Relaxed structures from a DFT study of gaseous SnBrI3; name: bromotriiodotin

They can include metastable forms and fragments. An ion may have rearranged or come apart. Learned potentials proposed many of the starting structures.

The neutral form of SnBrI3 (1 Br, 3 I and 1 Sn atoms, singlet), relaxed in ωB97X-D3(BJ):
5
pbc="F F F"
Sn -0.009 -0.005 -0.005
Br -1.691 -1.123 -1.369
I 2.263 -0.073 -1.291
I -0.763 2.463 0.392
I 0.199 -1.262 2.274

The cation of SnBrI3 (1 Br, 3 I and 1 Sn atoms, charge +1, doublet), relaxed in ωB97X-D3(BJ):
5
pbc="F F F"
Sn 0.059 -0.149 -0.315
Br -1.762 -1.212 -1.438
I 2.366 -0.119 -1.425
I -0.702 2.13 0.864
I 0.039 -0.65 2.314

The anion of SnBrI3 (1 Br, 3 I and 1 Sn atoms, charge -1, doublet), relaxed in ωB97X-D3(BJ):
5
pbc="F F F"
Sn 0.128 0.109 0.069
Br -1.637 -1.088 -1.311
I 2.43 -0.285 -1.501
I -1.021 2.665 0.33
I 0.1 -1.401 2.413
